Relaxed crystal structures

Cr2GeO6 (P42/mnm), relaxed in r2SCAN:
{"group": "P4_2/mnm", "cell": {"a": 4.401, "c": 8.729}, "sites": [["Ge", "2a", 0, 0, 0], ["Cr", "4e", 0, 0, 0.3334], ["O", "4f", 0.3021, 0.3021, 0], ["O", "8j", 0.3036, 0.3036, 0.3347]]}

AlCr2O6 (P42/mnm), relaxed in r2SCAN:
{"group": "P4_2/mnm", "cell": {"a": 4.391, "c": 8.574}, "sites": [["Al", "2a", 0, 0, 0], ["Cr", "4e", 0, 0, 0.3325], ["O", "4f", 0.3045, 0.3045, 0], ["O", "8j", 0.3022, 0.3022, 0.3336]]}

Cr2SbO6 (P42/mnm), relaxed in r2SCAN:
{"group": "P4_2/mnm", "cell": {"a": 4.526, "c": 9.037}, "sites": [["Sb", "2a", 0, 0, 0], ["Cr", "4e", 0, 0, 0.3337], ["O", "4f", 0.3092, 0.3092, 0], ["O", "8j", 0.3024, 0.3024, 0.331]]}

MnCr2O6 (P42/mnm), relaxed in r2SCAN:
{"group": "P4_2/mnm", "cell": {"a": 4.399, "c": 8.689}, "sites": [["Mn", "2a", 0, 0, 0], ["Cr", "4e", 0, 0, 0.3335], ["O", "4f", 0.3029, 0.3029, 0], ["O", "8j", 0.3032, 0.3032, 0.3341]]}

Cr2SnO6 (P42/mnm), relaxed in r2SCAN:
{"group": "P4_2/mnm", "cell": {"a": 4.524, "c": 9.059}, "sites": [["Sn", "2a", 0, 0, 0], ["Cr", "4e", 0, 0, 0.3334], ["O", "4f", 0.3161, 0.3161, 0], ["O", "8j", 0.2958, 0.2958, 0.3249]]}

PtCr2O6 (P42/mnm), relaxed in r2SCAN:
{"group": "P4_2/mnm", "cell": {"a": 4.455, "c": 8.987}, "sites": [["Pt", "2a", 0, 0, 0], ["Cr", "4e", 0, 0, 0.3343], ["O", "4f", 0.3114, 0.3114, 0], ["O", "8j", 0.3016, 0.3016, 0.328]]}

PdCr2O6 (P42/mnm), relaxed in r2SCAN:
{"group": "P4_2/mnm", "cell": {"a": 4.437, "c": 8.926}, "sites": [["Pd", "2a", 0, 0, 0], ["Cr", "4e", 0, 0, 0.335], ["O", "4f", 0.3124, 0.3124, 0], ["O", "8j", 0.2974, 0.2974, 0.3268]]}

Cr2RhO6 (P42/mnm), relaxed in r2SCAN:
{"group": "P4_2/mnm", "cell": {"a": 4.44, "c": 8.894}, "sites": [["Rh", "2a", 0, 0, 0], ["Cr", "4e", 0, 0, 0.3341], ["O", "4f", 0.3096, 0.3096, 0], ["O", "8j", 0.3005, 0.3005, 0.3285]]}

Cr2RhO6 (Cmmm), relaxed in SCAN:
{"group": "Cmmm", "cell": {"a": 6.271, "b": 18.803, "c": 2.97}, "sites": [["Rh", "2a", 0, 0, 0], ["Rh", "2c", 0.5, 0, 0.5], ["Cr", "4i", 0, 0.3323, 0], ["Cr", "4j", 0, 0.1684, 0.5], ["O", "4g", 0.3036, 0, 0], ["O", "8p", 0.3038, 0.3321, 0], ["O", "4j", 0, 0.0682, 0.5], ["O", "4j", 0, 0.2678, 0.5], ["O", "4j", 0, 0.3964, 0.5]]}

PdCr2O6 (Cmmm), relaxed in r2SCAN+U:
{"group": "Cmmm", "cell": {"a": 6.314, "b": 18.869, "c": 2.988}, "sites": [["Pd", "2a", 0, 0, 0], ["Pd", "2c", 0.5, 0, 0.5], ["Cr", "4i", 0, 0.3331, 0], ["Cr", "4j", 0, 0.1699, 0.5], ["O", "4g", 0.3047, 0, 0], ["O", "8p", 0.3043, 0.3313, 0], ["O", "4j", 0, 0.0683, 0.5], ["O", "4j", 0, 0.2683, 0.5], ["O", "4j", 0, 0.3959, 0.5]]}

PdCr2O6 (P2/m), relaxed in r2SCAN:
{"group": "P2/m", "cell": {"a": 6.271, "b": 2.964, "c": 9.847, "beta": 106.68}, "sites": [["Pd", "1a", 0, 0, 0], ["Pd", "1e", 0.5, 0.5, 0], ["Cr", "2m", 0.3269, 0, 0.6661], ["Cr", "2n", 0.1739, 0.5, 0.3391], ["O", "2m", 0.3223, 0, 0.0389], ["O", "2m", 0.6344, 0, 0.6692], ["O", "2m", 0.0186, 0, 0.6544], ["O", "2n", 0.0408, 0.5, 0.1384], ["O", "2n", 0.2757, 0.5, 0.5363], ["O", "2n", 0.3688, 0.5, 0.7908]]}

Cr2GeO6 (Cmmm), relaxed in r2SCAN:
{"group": "Cmmm", "cell": {"a": 6.232, "b": 18.731, "c": 2.896}, "sites": [["Ge", "2a", 0, 0, 0], ["Ge", "2c", 0.5, 0, 0.5], ["Cr", "4i", 0, 0.3339, 0], ["Cr", "4j", 0, 0.1682, 0.5], ["O", "4g", 0.3052, 0, 0], ["O", "8p", 0.3034, 0.3327, 0], ["O", "4j", 0, 0.0648, 0.5], ["O", "4j", 0, 0.2682, 0.5], ["O", "4j", 0, 0.3992, 0.5]]}

Cr2GeO6 (Pnma), relaxed in r2SCAN:
{"group": "Pbnm", "cell": {"a": 4.821, "b": 9.058, "c": 8.629}, "sites": [["Cr", "8d", 0.9014, 0.1468, 0.0729], ["Ge", "4c", 0.4036, 0.9493, 0.25], ["O", "4c", 0.7663, 0.53, 0.25], ["O", "4c", 0.4454, 0.7539, 0.25], ["O", "8d", 0.2153, 0.9971, 0.0832], ["O", "8d", 0.908, 0.7502, 0.0653]]}

Cr2GeO6 (Pmn21), relaxed in r2SCAN:
{"group": "Pmn2_1", "cell": {"a": 2.895, "b": 13.228, "c": 4.414}, "sites": [["Ge", "2a", 0, 0.9172, 0], ["Cr", "2a", 0, 0.2506, 0.0022], ["Cr", "2a", 0, 0.5833, -0.0007], ["O", "2a", 0, 0.017, 0.3087], ["O", "2a", 0, 0.8162, 0.6949], ["O", "2a", 0, 0.3511, 0.3006], ["O", "2a", 0, 0.1484, 0.691], ["O", "2a", 0, 0.685, 0.3025], ["O", "2a", 0, 0.4821, 0.6974]]}
